Relaxed point defects in BeZnSi2As4 (I-4)

Each is one defect in a periodic cell, named by the atoms that it adds and removes. Nearby atoms may have rearranged, and its site needn't be the most stable one. Unless it was free, the lattice is the bulk crystal's, which may come from another functional.

B in place of one Be atom (As48BBe11Si24Zn12, charge +1), relaxed in r2SCAN:
96
Lattice="-8.196 -8.196 -5.4069 8.196 -8.196 -5.4069 5.464 -5.464 10.8138" pbc="T T T"
Zn 0.024 -13.663 -8.107
As 1.441 -14.999 -6.68
As -1.438 -12.318 -6.713
As 4.061 -12.265 -6.701
Si -0.007 -16.381 -5.393
Be -2.749 -13.641 -5.405
Be 2.756 -13.634 -5.398
Si 0.001 -10.938 -5.413
Si 5.484 -10.901 -5.368
Be -2.733 -8.198 -5.406
Be 2.721 -8.192 -5.402
B 8.193 -8.197 -5.402
As -6.932 -9.436 -4.156
As 6.931 -6.953 -4.156
As 4.088 -14.96 -4.108
As -1.39 -14.941 -4.106
As 1.377 -12.361 -4.107
As 6.841 -12.375 -4.106
As -1.379 -9.5 -4.116
As 4.081 -9.483 -4.098
As -4.081 -6.897 -4.098
As 1.366 -6.898 -4.102
Zn 2.723 -16.385 -2.708
Si -0.002 -13.661 -2.703
Si 5.455 -13.665 -2.693
Zn -2.737 -10.924 -2.708
Zn 2.729 -10.934 -2.695
Zn 8.165 -10.921 -2.707
Si -5.494 -8.164 -2.716
Si -0.005 -8.208 -2.704
Si 5.494 -8.223 -2.714
Zn -2.722 -5.46 -2.685
Zn 2.737 -5.474 -2.709
As 4.166 -17.742 -1.304
As 1.294 -15.038 -1.293
As 6.767 -15.038 -1.298
As -1.308 -12.287 -1.303
As 4.161 -12.282 -1.286
As -4.203 -9.581 -1.322
As 1.293 -9.581 -1.297
As 6.762 -9.577 -1.275
As -1.309 -6.842 -1.29
As 4.189 -6.818 -1.316
As 1.289 -4.117 -1.308
Be 5.463 -16.382 0.002
Si 2.719 -13.661 0.004
Si 8.191 -13.648 -0.001
Be -0.009 -10.935 0
Be 5.458 -10.934 0.015
Be 10.909 -10.927 -0.01
Si -2.756 -8.219 -0.002
Si 2.74 -8.205 -0.018
Be -0.005 -5.478 -0.005
Si 2.699 -2.715 -0.036
As 1.388 -17.724 1.299
As 6.815 -17.678 1.306
As 4.106 -15.087 1.301
As 9.583 -15.091 1.299
As -4.12 -12.233 1.276
As 1.34 -12.221 1.312
As 6.816 -12.225 1.31
As -1.371 -9.664 1.313
As 4.104 -9.631 1.302
As 9.568 -9.63 1.3
As 1.362 -6.767 1.283
As 4.074 -4.135 1.297
Si 2.742 -16.4 2.697
Si 8.202 -16.377 2.705
Zn -0.008 -13.682 2.702
Zn 5.46 -13.656 2.717
Zn 10.933 -13.643 2.705
Si -2.77 -10.962 2.715
Si 2.722 -10.927 2.706
Si 8.187 -10.922 2.705
Zn -0.011 -8.197 2.685
Zn 5.465 -8.198 2.701
Si 2.722 -5.466 2.695
As 1.435 -15.02 4.103
As 6.896 -15.017 4.115
As 4.02 -12.293 4.122
As 9.485 -12.312 4.107
As 1.385 -9.582 4.105
As 6.892 -9.552 4.116
As 4.012 -6.855 4.101
As 1.426 -4.08 4.091
As -1.495 -12.398 4.163
Si -0.026 -10.954 5.444
Si 10.953 -10.953 5.369
Si 5.457 -10.918 5.418
Be 2.706 -8.212 5.4
Be 8.218 -8.222 5.402
Si 5.458 -5.479 5.387
As 4.077 -9.468 6.727
As 6.854 -6.909 6.684
Si 5.489 -8.168 8.119
As 4.223 -6.731 9.569

B in place of one Be atom (As48BBe11Si24Zn12, charge -1), loosely relaxed in r2SCAN:
96
Lattice="-8.196 -8.196 -5.4069 8.196 -8.196 -5.4069 5.464 -5.464 10.8138" pbc="T T T"
B -0.007 -16.382 -10.791
Zn 0.011 -13.671 -8.116
As 1.412 -14.999 -6.669
As -1.457 -12.322 -6.727
As 4.019 -12.292 -6.677
Be 2.72 -13.647 -5.38
Si -0.024 -10.936 -5.418
Si 5.462 -10.92 -5.376
Be -2.753 -8.19 -5.384
Be 2.711 -8.182 -5.389
As -6.956 -9.423 -4.184
As 6.933 -6.956 -4.176
As -1.395 -14.961 -4.1
As 4.067 -14.96 -4.095
As 1.355 -12.354 -4.105
As 6.822 -12.375 -4.098
As -1.402 -9.502 -4.106
As 4.071 -9.491 -4.098
As -4.102 -6.887 -4.091
As 1.359 -6.898 -4.084
Zn 2.72 -16.388 -2.676
Si 5.44 -13.663 -2.678
Si -0.026 -13.65 -2.695
Zn -2.742 -10.938 -2.694
Zn 2.712 -10.926 -2.691
Zn 8.163 -10.905 -2.718
Si -5.536 -8.159 -2.724
Si -0.024 -8.21 -2.689
Si 5.491 -8.209 -2.727
Zn -2.746 -5.466 -2.665
Zn 2.717 -5.447 -2.696
As 1.275 -15.023 -1.283
As 6.754 -15.036 -1.27
As -1.314 -12.277 -1.269
As 4.139 -12.274 -1.277
As -4.224 -9.577 -1.331
As 1.278 -9.583 -1.27
As 6.746 -9.58 -1.273
As -1.318 -6.838 -1.271
As 4.184 -6.808 -1.333
As 1.284 -4.109 -1.273
As 4.129 -17.748 -1.249
Be -0.026 -16.362 0.002
Be 5.445 -16.378 0.022
Si 2.701 -13.652 0.03
Si 8.19 -13.648 0.012
Be -0.019 -10.93 0.037
Be 5.442 -10.924 0.016
Be 10.896 -10.915 -0.012
Si -2.772 -8.222 0.009
Si 2.737 -8.198 -0.012
Si 8.188 -8.208 0.025
Be -0.017 -5.465 0.01
Be 5.473 -5.484 -0.01
Si 2.726 -2.756 0.041
As 6.805 -17.675 1.312
As 1.299 -17.65 1.301
As 4.092 -15.08 1.318
As 9.571 -15.076 1.336
As -4.156 -12.21 1.289
As 1.318 -12.223 1.35
As 6.797 -12.219 1.307
As -1.39 -9.66 1.342
As 4.093 -9.628 1.313
As 9.576 -9.634 1.314
As 1.351 -6.766 1.291
As 4.148 -4.209 1.301
Si 2.693 -16.382 2.71
Si 8.176 -16.378 2.728
Zn 5.44 -13.634 2.731
Zn 10.915 -13.612 2.742
Si 2.706 -10.908 2.733
Si 8.169 -10.915 2.716
Zn -0.018 -8.187 2.701
Zn 5.445 -8.188 2.723
Si 2.732 -5.47 2.703
Zn -0.026 -13.686 2.755
Si -2.808 -10.956 2.753
As 6.876 -14.994 4.127
As 4.004 -12.282 4.15
As 9.457 -12.284 4.141
As 1.405 -9.529 4.134
As 6.873 -9.539 4.134
As 4.004 -6.848 4.137
As 1.42 -4.069 4.086
As 1.419 -15.027 4.15
As -1.52 -12.392 4.192
Si -0.031 -10.931 5.435
Be 2.709 -8.184 5.444
Si 5.434 -5.461 5.424
Si 5.442 -10.911 5.452
Si 10.887 -10.933 5.457
As 6.836 -6.884 6.71
As 4.062 -9.459 6.768
Si 5.478 -8.149 8.159
As 4.212 -6.705 9.599

B in place of one Be atom (As48BBe11Si24Zn12, atomic moments summing to 0.4 μB), relaxed in r2SCAN:
96
Lattice="-8.196 -8.196 -5.4069 8.196 -8.196 -5.4069 5.464 -5.464 10.8138" pbc="T T T"
Zn 0.014 -13.673 -8.119
As 1.429 -15.004 -6.685
As -1.44 -12.322 -6.721
As 4.047 -12.281 -6.691
Be 2.741 -13.647 -5.394
Si -0.007 -10.942 -5.412
Si 5.481 -10.912 -5.375
Be -2.738 -8.196 -5.397
Be 2.72 -8.193 -5.396
B 8.192 -8.198 -5.394
As -6.939 -9.436 -4.184
As 6.932 -6.961 -4.179
As -1.386 -14.961 -4.108
As 4.08 -14.961 -4.103
As 1.374 -12.362 -4.106
As 6.837 -12.378 -4.105
As -1.388 -9.505 -4.113
As 4.085 -9.491 -4.101
As -4.093 -6.895 -4.098
As 1.368 -6.902 -4.097
Zn 2.725 -16.393 -2.696
Si -0.013 -13.659 -2.702
Si 5.455 -13.667 -2.688
Zn -2.738 -10.937 -2.707
Zn 2.723 -10.927 -2.694
Zn 8.172 -10.914 -2.719
Si -5.515 -8.172 -2.726
Si -0.013 -8.21 -2.702
Si 5.498 -8.215 -2.722
Zn -2.731 -5.469 -2.678
Zn 2.733 -5.465 -2.703
As 4.148 -17.752 -1.277
As 1.287 -15.033 -1.292
As 6.767 -15.041 -1.286
As -1.308 -12.284 -1.289
As 4.15 -12.284 -1.287
As -4.207 -9.58 -1.329
As 1.282 -9.582 -1.284
As 6.758 -9.584 -1.279
As -1.309 -6.845 -1.281
As 4.188 -6.823 -1.323
As 1.293 -4.114 -1.291
Be 5.461 -16.389 0.006
Si 2.714 -13.663 0.018
Si 8.197 -13.651 0.001
Be -0.015 -10.936 0.02
Be 5.45 -10.935 0.011
Be 10.906 -10.924 -0.018
Si -2.761 -8.221 0.003
Si 2.739 -8.206 -0.014
Si 8.195 -8.201 0.012
Be -0.007 -5.475 -0.001
Be 5.471 -5.478 -0.01
Si 2.729 -2.747 0.009
As 1.337 -17.68 1.297
As 6.817 -17.68 1.309
As 4.105 -15.093 1.304
As 9.581 -15.083 1.316
As -4.138 -12.222 1.28
As 1.329 -12.231 1.328
As 6.81 -12.227 1.302
As -1.382 -9.661 1.326
As 4.099 -9.636 1.306
As 9.574 -9.637 1.301
As 1.355 -6.774 1.287
As 4.127 -4.194 1.295
Si 2.719 -16.395 2.701
Si 8.196 -16.379 2.716
Zn -0.012 -13.692 2.734
Zn 5.455 -13.654 2.718
Zn 10.922 -13.623 2.727
Si -2.786 -10.961 2.732
Si 2.717 -10.93 2.717
Si 8.183 -10.923 2.707
Zn -0.009 -8.202 2.695
Zn 5.458 -8.197 2.709
Si 2.733 -5.475 2.695
As 1.436 -15.03 4.128
As 6.888 -15.01 4.121
As 4.023 -12.292 4.134
As 9.47 -12.298 4.127
As 1.404 -9.565 4.121
As 6.887 -9.549 4.123
As 4.01 -6.856 4.117
As 1.429 -4.079 4.084
As -1.507 -12.399 4.172
Si -0.029 -10.946 5.433
Si 5.455 -10.917 5.436
Si 10.915 -10.94 5.42
Be 2.71 -8.202 5.424
Be 8.19 -8.191 5.403
Si 5.445 -5.47 5.404
As 4.073 -9.471 6.744
As 6.843 -6.893 6.695
Si 5.489 -8.165 8.135
As 4.223 -6.722 9.578

B in place of one Be atom (As24BBe5Si12Zn6, charge +1), relaxed in HSE06:
48
Lattice="2.732 -8.196 -5.4069 2.732 8.196 -5.4069 8.196 -2.732 5.4069" pbc="T T T"
Zn 5.441 -2.733 -8.118
As 6.879 -4.113 -6.712
As 4.021 -1.385 -6.692
As 9.449 -1.382 -6.724
As 6.892 1.39 -6.679
As 4.024 4.082 -6.707
Si 5.433 -5.483 -5.39
Be 2.735 -2.749 -5.406
Be 8.173 -2.746 -5.405
Si 5.456 -0.007 -5.399
Be 2.742 2.725 -5.4
As 12.378 -1.505 -4.189
As 3.999 6.964 -4.172
As 6.828 -6.907 -4.126
As 4.085 -4.028 -4.112
As 9.556 -4.029 -4.123
As 6.836 -1.443 -4.119
As 4.088 1.439 -4.107
As 9.574 1.443 -4.102
As 6.815 4.054 -4.108
Si 5.427 -8.161 -2.713
Zn 2.741 -5.477 -2.716
Zn 8.187 -5.466 -2.71
Si 10.955 -2.761 -2.724
Si 5.468 -2.732 -2.703
Zn 2.727 -0.026 -2.71
Zn 8.204 -0.008 -2.712
Si 5.466 2.734 -2.701
As 9.634 -6.829 -1.304
As 6.757 -4.105 -1.297
As 9.675 -1.355 -1.321
As 4.191 -1.343 -1.296
As 1.23 1.263 -1.25
As 6.792 1.385 -1.301
As 9.696 4.18 -1.247
Si 8.192 -8.207 -0.036
Be 5.468 -5.445 0.014
Si 2.72 -2.704 -0.036
Si 8.219 -2.734 -0.031
Be 5.486 0.019 -0.002
Si 8.22 2.74 0.034
As 9.582 -4.175 1.264
As 6.831 -1.306 1.258
As 9.573 1.257 1.306
Si 8.235 -5.442 2.712
Zn 5.472 -2.709 2.701
Si 8.165 -0.036 2.713
B 8.195 -2.738 5.401

B in place of one Be atom (As24BBe5Si12Zn6, atomic moments summing to 0.4 μB), relaxed in HSE06:
48
Lattice="2.732 -8.196 -5.4069 2.732 8.196 -5.4069 8.196 -2.732 5.4069" pbc="T T T"
Zn 5.461 -2.713 -8.141
As 6.894 -4.099 -6.73
As 4.03 -1.382 -6.701
As 9.447 -1.35 -6.741
As 6.905 1.403 -6.702
As 4.034 4.102 -6.727
B 2.748 -8.193 -5.399
Si 5.444 -5.476 -5.406
Be 8.189 -2.726 -5.425
Si 5.469 0.01 -5.42
Si 10.895 0.009 -5.383
Be 2.765 2.74 -5.413
As 12.396 -1.507 -4.236
As 3.998 6.968 -4.222
As 6.836 -6.903 -4.136
As 4.095 -4.02 -4.127
As 9.566 -4.015 -4.129
As 6.848 -1.427 -4.134
As 4.106 1.446 -4.109
As 9.51 1.508 -4.109
As 6.89 4.012 -4.119
Si 5.413 -8.166 -2.745
Zn 2.729 -5.479 -2.742
Zn 8.203 -5.465 -2.717
Si 5.479 -2.719 -2.717
Si 10.987 -2.744 -2.746
Zn 2.742 -0.027 -2.706
Zn 8.207 0.015 -2.712
Si 5.5 2.74 -2.71
As 9.623 -6.835 -1.296
As 6.768 -4.092 -1.314
As 4.195 -1.363 -1.296
As 9.697 -1.343 -1.338
As 1.232 1.27 -1.26
As 6.789 1.385 -1.282
As 9.717 4.202 -1.24
Be 10.932 -5.478 -0.014
Be 5.479 -5.432 -0.005
Si 2.75 -2.732 0.016
Si 8.23 -2.722 -0.042
Be 5.484 0.011 -0.005
Si 8.233 2.754 0.029
As 9.589 -4.17 1.257
As 6.838 -1.3 1.255
As 9.58 1.265 1.301
Si 8.213 -5.425 2.702
Zn 5.477 -2.701 2.71
Si 8.165 -0.024 2.718

B in place of one Be atom (As24BBe5Si12Zn6, charge -1), relaxed in HSE06:
48
Lattice="2.732 -8.196 -5.4069 2.732 8.196 -5.4069 8.196 -2.732 5.4069" pbc="T T T"
Zn 5.458 -2.7 -8.156
Si 8.141 0.008 -8.154
As 6.899 -4.085 -6.752
As 4.022 -1.375 -6.707
As 9.449 -1.334 -6.725
As 6.896 1.406 -6.727
As 4.037 4.093 -6.733
Si 5.455 -5.47 -5.416
Be 8.191 -2.722 -5.431
Si 5.474 0.011 -5.427
Be 2.768 2.74 -5.413
Si 10.849 0.013 -5.267
Si 5.49 5.424 -5.337
As 12.431 -1.538 -4.294
As 4.004 6.963 -4.245
As 6.829 -6.909 -4.133
As 4.099 -4.019 -4.139
As 9.565 -4.011 -4.124
As 6.849 -1.425 -4.134
As 4.114 1.446 -4.105
As 9.429 1.598 -4.108
As 6.954 3.974 -4.115
Zn 2.704 -5.491 -2.774
Si 11.008 -2.721 -2.775
Zn 8.22 -5.486 -2.707
Si 5.471 -2.712 -2.718
Zn 2.748 -0.046 -2.703
Zn 8.202 0.038 -2.716
Si 5.524 2.74 -2.712
As 9.709 -1.33 -1.362
As 6.782 -4.077 -1.333
As 4.186 -1.384 -1.275
As 1.242 1.271 -1.27
As 6.782 1.38 -1.259
As 9.595 -6.859 -1.25
As 9.732 4.208 -1.237
Be 5.469 -5.409 -0.057
Be 10.924 -5.48 -0.018
Si 8.241 -2.708 -0.047
B 0.061 -0.018 0
Be 5.472 0.004 0.003
Si 8.237 2.758 0.038
As 9.58 -4.178 1.254
As 6.832 -1.297 1.254
As 9.569 1.256 1.31
Si 8.198 -5.429 2.705
Zn 5.476 -2.689 2.732
Si 8.14 -0.022 2.743

Nb in place of one Si atom (As24Be6NbSi11Zn6, charge +1), loosely relaxed in r2SCAN:
48
Lattice="2.732 -8.196 -5.4069 2.732 8.196 -5.4069 8.196 -2.732 5.4069" pbc="T T T"
Zn 5.475 -2.739 -8.137
Zn 5.437 2.734 -8.118
As 6.878 -4.053 -6.679
As 3.907 -1.44 -6.738
As 9.506 -1.391 -6.713
As 6.994 1.399 -6.731
As 4.03 4.094 -6.7
Si 5.47 -5.479 -5.413
Be 8.243 -2.762 -5.435
Nb 5.449 -0.019 -5.384
Si 10.924 -0.017 -5.411
As 6.874 -6.902 -4.143
As 4.095 -4.065 -4.105
As 9.533 -4.052 -4.13
As 6.898 -1.556 -4.055
As 12.296 -1.452 -4.111
As 9.562 1.428 -4.116
As 4.029 1.562 -4.074
As 6.835 4.054 -4.112
As 4.092 6.91 -4.117
Si 5.521 -8.209 -2.742
Zn 8.198 -5.482 -2.701
Si 5.462 -2.793 -2.655
Si 10.877 -2.727 -2.737
Zn 2.716 -0.026 -2.693
Zn 8.21 0.025 -2.697
Si 10.927 2.734 -2.698
Si 5.463 2.796 -2.67
As 9.618 -6.848 -1.299
As 6.782 -4.141 -1.272
As 4.186 -1.352 -1.301
As 9.625 -1.353 -1.296
As 1.297 1.347 -1.301
As 6.759 1.367 -1.311
As 9.635 4.121 -1.303
Be 10.885 -5.544 0.027
Be 5.485 -5.424 0.041
Si 2.731 -2.717 -0.006
Si 8.206 -2.737 -0.002
Be 0.003 -0.001 0.002
Be 5.49 -0.005 -0.012
Be 10.87 0.059 -0.023
Si 8.192 2.747 -0.022
As 9.575 -4.182 1.289
As 6.84 -1.301 1.278
As 9.539 1.32 1.294
Zn 5.486 -2.723 2.685
Si 8.195 -0.009 2.707

Nb in place of one Si atom (As24Be6NbSi11Zn6, charge -1, atomic moments summing to 1.6 μB), loosely relaxed in r2SCAN:
48
Lattice="2.732 -8.196 -5.4069 2.732 8.196 -5.4069 8.196 -2.732 5.4069" pbc="T T T"
Be 5.457 -0.004 -10.788
Zn 5.438 -2.729 -8.136
As 3.896 -1.469 -6.778
As 7.026 1.46 -6.773
As 6.873 -4.033 -6.684
As 9.483 -1.386 -6.718
As 4.038 4.09 -6.702
Si 5.467 -5.454 -5.415
Be 8.201 -2.742 -5.41
Nb 5.456 -0.003 -5.402
Si 10.913 -0.03 -5.409
As 6.89 -6.899 -4.177
As 9.512 -4.04 -4.157
As 4.088 -4.037 -4.117
As 12.277 -1.458 -4.098
As 9.564 1.412 -4.096
As 6.833 4.029 -4.107
As 4.108 6.908 -4.104
As 6.921 -1.55 -4.019
As 3.987 1.559 -4.029
Si 5.52 -8.152 -2.738
Zn 2.738 -5.473 -2.712
Zn 8.193 -5.473 -2.71
Si 5.505 -2.794 -2.665
Si 10.87 -2.773 -2.728
Zn 2.724 0.001 -2.683
Zn 8.215 -0.024 -2.685
Si 10.938 2.728 -2.696
Si 5.413 2.786 -2.678
As 9.606 -6.853 -1.302
As 4.193 -1.373 -1.311
As 9.659 -1.354 -1.283
As 1.279 1.347 -1.275
As 6.762 1.375 -1.339
As 9.635 4.11 -1.297
As 6.793 -4.145 -1.244
Be 5.503 -5.452 0.031
Be 10.889 -5.517 -0.014
Si 2.742 -2.721 0
Si 8.227 -2.73 -0.001
Be 5.502 0.001 -0.04
Be 10.903 0.044 0.006
Si 8.174 2.737 -0.017
As 9.583 -4.18 1.297
As 6.835 -1.306 1.281
As 9.543 1.307 1.271
Zn 5.466 -2.733 2.696
Si 8.2 -0.008 2.704

Nb in place of one Si atom (As24Be6NbSi11Zn6, charge -3, atomic moments summing to 1.5 μB), loosely relaxed in r2SCAN:
48
Lattice="2.732 -8.196 -5.4069 2.732 8.196 -5.4069 8.196 -2.732 5.4069" pbc="T T T"
Zn 5.575 -2.844 -8.085
Si 8.214 -0.03 -8.113
Zn 5.426 2.727 -8.089
As 4.032 -1.461 -6.804
As 9.478 -1.406 -6.678
As 6.891 1.335 -6.748
As 3.999 4.112 -6.725
As 6.889 -4.038 -6.494
Si 5.396 -0.049 -5.487
Si 10.915 -0.014 -5.391
Be 2.749 8.174 -5.395
Si 5.452 -5.412 -5.28
Be 8.176 -2.668 -5.298
As 4.023 1.406 -4.333
As 6.887 4.054 -4.291
As 9.525 1.473 -4.157
As 6.867 -6.948 -4.103
As 3.995 -3.974 -4.061
As 9.577 -4.003 -4.13
As 12.309 -1.459 -4.12
As 6.795 -1.374 -4.115
As 4.103 6.859 -4.121
Zn 2.761 0.091 -2.759
Zn 8.234 -5.466 -2.745
Si 5.435 -2.682 -2.7
Si 10.911 -2.734 -2.69
Zn 8.095 0.103 -2.716
Nb 5.456 2.704 -2.673
Zn 8.132 5.373 -2.69
As 6.806 -4.078 -1.37
As 9.564 -1.319 -1.396
As 9.632 -6.834 -1.304
As 4.174 -1.264 -1.325
As 9.62 4.08 -1.279
As 1.34 1.357 -1.242
As 6.824 1.309 -1.084
Be 5.499 -5.426 -0.116
Si 2.778 -2.704 -0.062
Be 10.877 -0.031 -0.104
Be 10.921 -5.457 -0.007
Si 8.2 -2.699 -0.004
Be 5.505 -0.057 0.094
Si 8.269 2.668 0.12
As 9.585 -4.151 1.265
As 9.682 1.189 1.341
As 6.821 -1.356 1.366
Si 8.189 -5.44 2.676
Si 8.235 -0.037 2.745

Nb in place of one Si atom (As24Be6NbSi11Zn6, charge -2, atomic moments summing to 1 μB), loosely relaxed in r2SCAN:
48
Lattice="2.732 -8.196 -5.4069 2.732 8.196 -5.4069 8.196 -2.732 5.4069" pbc="T T T"
Be 5.464 0.003 -10.79
Zn 5.433 -2.712 -8.137
As 3.885 -1.471 -6.775
As 6.871 -4.018 -6.687
As 9.482 -1.387 -6.729
As 7.001 1.45 -6.739
As 4.041 4.089 -6.7
Si 5.483 -5.443 -5.426
Be 8.202 -2.729 -5.421
Nb 5.446 -0.027 -5.417
Si 10.915 -0.038 -5.419
As 6.902 -6.902 -4.211
As 9.501 -4.034 -4.177
As 4.1 -4.038 -4.123
As 6.919 -1.531 -4.062
As 12.286 -1.447 -4.105
As 9.569 1.406 -4.099
As 4.02 1.546 -4.059
As 6.837 4.038 -4.116
As 4.111 6.912 -4.101
Si 5.522 -8.123 -2.733
Zn 2.766 -5.468 -2.704
Zn 8.195 -5.477 -2.728
Si 5.532 -2.794 -2.666
Si 10.87 -2.777 -2.746
Zn 2.761 0.017 -2.688
Zn 8.214 -0.041 -2.701
Si 5.406 2.797 -2.689
As 6.773 1.382 -1.362
As 9.606 -6.856 -1.31
As 4.205 -1.386 -1.314
As 9.66 -1.362 -1.29
As 1.293 1.347 -1.278
As 9.644 4.116 -1.306
As 6.801 -4.167 -1.236
Be 5.519 0.006 -0.064
Be 5.499 -5.457 0.03
Be 10.893 -5.523 -0.019
Si 2.747 -2.711 -0.004
Si 8.24 -2.743 -0.006
Be 10.911 0.029 0.004
Si 8.179 2.739 -0.031
As 9.602 -4.178 1.298
As 6.848 -1.303 1.268
As 9.554 1.306 1.255
Si 8.213 -5.47 2.708
Zn 5.47 -2.724 2.686
Si 8.215 -0.009 2.701

Nb in place of one Si atom (As24Be6NbSi11Zn6, atomic moments summing to 0.8 μB), loosely relaxed in r2SCAN:
48
Lattice="2.732 -8.196 -5.4069 2.732 8.196 -5.4069 8.196 -2.732 5.4069" pbc="T T T"
Be 5.463 -0.004 -10.797
Zn 5.464 -2.726 -8.134
Zn 5.449 2.728 -8.126
As 3.918 -1.431 -6.768
As 7.006 1.423 -6.783
As 6.878 -4.033 -6.674
As 9.498 -1.388 -6.717
As 4.029 4.083 -6.703
Si 5.473 -5.466 -5.415
Be 8.22 -2.734 -5.416
Nb 5.463 0.002 -5.387
Si 10.919 -0.019 -5.412
Be 8.212 2.749 -5.371
As 6.889 -6.902 -4.167
As 4.087 -4.057 -4.118
As 9.518 -4.042 -4.142
As 12.282 -1.453 -4.108
As 9.556 1.415 -4.107
As 6.833 4.043 -4.111
As 4.108 6.904 -4.116
As 6.888 -1.553 -4.021
As 4.016 1.556 -4.029
Si 5.531 -8.183 -2.748
Zn 8.195 -5.479 -2.707
Si 5.473 -2.813 -2.655
Si 10.866 -2.743 -2.732
Zn 2.719 -0.015 -2.685
Zn 8.205 -0.002 -2.688
Si 10.929 2.726 -2.698
Si 5.44 2.804 -2.666
As 9.618 -6.848 -1.304
As 6.783 -4.154 -1.253
As 4.189 -1.369 -1.308
As 9.63 -1.356 -1.281
As 1.289 1.348 -1.285
As 6.762 1.378 -1.324
As 9.637 4.116 -1.3
Be 10.901 -5.524 0
Si 2.736 -2.726 -0.011
Si 8.212 -2.741 0.006
Be 5.499 -0.003 -0.032
Be 10.887 0.039 -0.002
Si 8.184 2.746 -0.018
As 9.583 -4.187 1.294
As 6.837 -1.302 1.28
As 9.547 1.32 1.286
Zn 5.476 -2.728 2.689
Si 8.203 -0.008 2.703

Nb in place of one Si atom (As24Be6NbSi11Zn6, charge +1), relaxed in HSE06:
48
Lattice="2.732 -8.196 -5.4069 2.732 8.196 -5.4069 8.196 -2.732 5.4069" pbc="T T T"
Zn 5.478 -2.735 -8.134
Zn 5.435 2.724 -8.109
As 6.888 -4.058 -6.675
As 3.908 -1.418 -6.711
As 9.497 -1.38 -6.709
As 7.001 1.386 -6.709
As 4.023 4.098 -6.694
Si 5.471 -5.478 -5.411
Be 8.247 -2.761 -5.439
Nb 5.452 -0.011 -5.384
Si 10.925 -0.014 -5.412
As 6.87 -6.911 -4.148
As 4.094 -4.064 -4.104
As 9.538 -4.044 -4.134
As 6.878 -1.561 -4.085
As 12.294 -1.458 -4.122
As 9.564 1.435 -4.124
As 4.041 1.564 -4.098
As 6.825 4.047 -4.116
As 4.096 6.916 -4.123
Si 5.514 -8.206 -2.741
Zn 8.194 -5.477 -2.699
Si 5.458 -2.789 -2.66
Si 10.885 -2.727 -2.737
Zn 2.72 -0.025 -2.699
Zn 8.208 0.017 -2.709
Si 5.462 2.786 -2.671
As 9.627 -6.849 -1.297
As 6.771 -4.129 -1.264
As 4.192 -1.355 -1.297
As 9.631 -1.362 -1.293
As 1.296 1.352 -1.296
As 6.755 1.366 -1.308
As 9.645 4.11 -1.294
Be 10.889 -5.545 0.03
Be 5.485 -5.42 0.046
Si 2.731 -2.716 -0.007
Si 8.204 -2.734 0.003
Be 0.006 0 0
Be 5.491 -0.005 -0.011
Be 10.866 0.059 -0.027
Si 8.19 2.744 -0.022
As 9.573 -4.189 1.281
As 6.837 -1.296 1.279
As 9.538 1.317 1.292
Si 8.196 -5.463 2.706
Zn 5.482 -2.728 2.694
Si 8.198 -0.01 2.706

Nb in place of one Si atom (As24Be6NbSi11Zn6, atomic moments summing to 0.8 μB), relaxed in HSE06:
48
Lattice="2.732 -8.196 -5.4069 2.732 8.196 -5.4069 8.196 -2.732 5.4069" pbc="T T T"
Be 5.464 -0.002 -10.8
Zn 5.465 -2.728 -8.134
Zn 5.45 2.72 -8.121
As 3.922 -1.42 -6.751
As 7.005 1.408 -6.762
As 6.887 -4.041 -6.668
As 9.486 -1.377 -6.711
As 4.026 4.088 -6.695
Si 5.47 -5.467 -5.413
Be 8.217 -2.732 -5.416
Nb 5.457 0.007 -5.392
Si 10.922 -0.018 -5.415
Be 8.211 2.746 -5.369
As 6.882 -6.91 -4.172
As 4.09 -4.05 -4.117
As 9.524 -4.03 -4.148
As 12.279 -1.46 -4.117
As 9.561 1.419 -4.115
As 4.033 1.558 -4.05
As 6.826 4.033 -4.115
As 4.109 6.912 -4.122
As 6.866 -1.549 -4.049
Si 5.521 -8.181 -2.746
Zn 8.192 -5.472 -2.708
Si 5.473 -2.803 -2.659
Si 10.876 -2.745 -2.729
Zn 2.727 -0.01 -2.689
Zn 8.206 -0.012 -2.697
Si 10.93 2.723 -2.699
Si 5.441 2.797 -2.666
As 9.627 -6.846 -1.299
As 4.196 -1.373 -1.3
As 9.641 -1.366 -1.274
As 1.285 1.352 -1.282
As 6.76 1.378 -1.32
As 9.645 4.108 -1.294
As 6.77 -4.146 -1.245
Be 10.906 -5.519 0.004
Si 2.736 -2.724 -0.008
Si 8.209 -2.741 0.01
Be 5.499 -0.001 -0.03
Be 10.89 0.036 -0.003
Si 8.184 2.744 -0.017
As 9.58 -4.191 1.29
As 6.836 -1.296 1.279
As 9.545 1.31 1.279
Zn 5.473 -2.73 2.694
Si 8.202 -0.008 2.704

Nb in place of one Si atom (As24Be6NbSi11Zn6, charge -1, atomic moments summing to 1.6 μB), relaxed in HSE06:
48
Lattice="2.732 -8.196 -5.4069 2.732 8.196 -5.4069 8.196 -2.732 5.4069" pbc="T T T"
Be 5.456 -0.004 -10.789
Zn 5.44 -2.727 -8.134
As 3.895 -1.457 -6.763
As 6.881 -4.04 -6.677
As 9.47 -1.378 -6.712
As 7.027 1.444 -6.747
As 4.035 4.094 -6.696
Si 5.464 -5.457 -5.414
Be 8.195 -2.741 -5.407
Nb 5.452 -0.006 -5.404
Si 10.915 -0.034 -5.409
As 6.881 -6.91 -4.181
As 9.516 -4.03 -4.165
As 4.094 -4.027 -4.122
As 12.278 -1.464 -4.101
As 9.566 1.413 -4.104
As 4.004 1.562 -4.053
As 6.823 4.021 -4.114
As 4.113 6.916 -4.11
As 6.905 -1.549 -4.042
Si 5.512 -8.148 -2.733
Zn 2.749 -5.476 -2.707
Zn 8.191 -5.469 -2.711
Si 5.506 -2.788 -2.669
Si 10.876 -2.774 -2.727
Zn 2.733 0.014 -2.689
Zn 8.213 -0.038 -2.692
Si 10.936 2.725 -2.698
Si 5.412 2.781 -2.68
As 9.613 -6.855 -1.293
As 4.201 -1.372 -1.309
As 9.669 -1.365 -1.272
As 1.272 1.351 -1.27
As 6.757 1.374 -1.338
As 9.641 4.102 -1.292
As 6.782 -4.137 -1.235
Be 5.503 -5.455 0.032
Be 10.892 -5.509 -0.014
Si 2.745 -2.719 -0.004
Si 8.225 -2.73 0.005
Be 5.502 0.003 -0.039
Be 10.906 0.042 0.007
Si 8.172 2.735 -0.017
As 9.581 -4.184 1.295
As 6.836 -1.297 1.278
As 9.541 1.3 1.263
Zn 5.463 -2.733 2.697
Si 8.199 -0.007 2.705
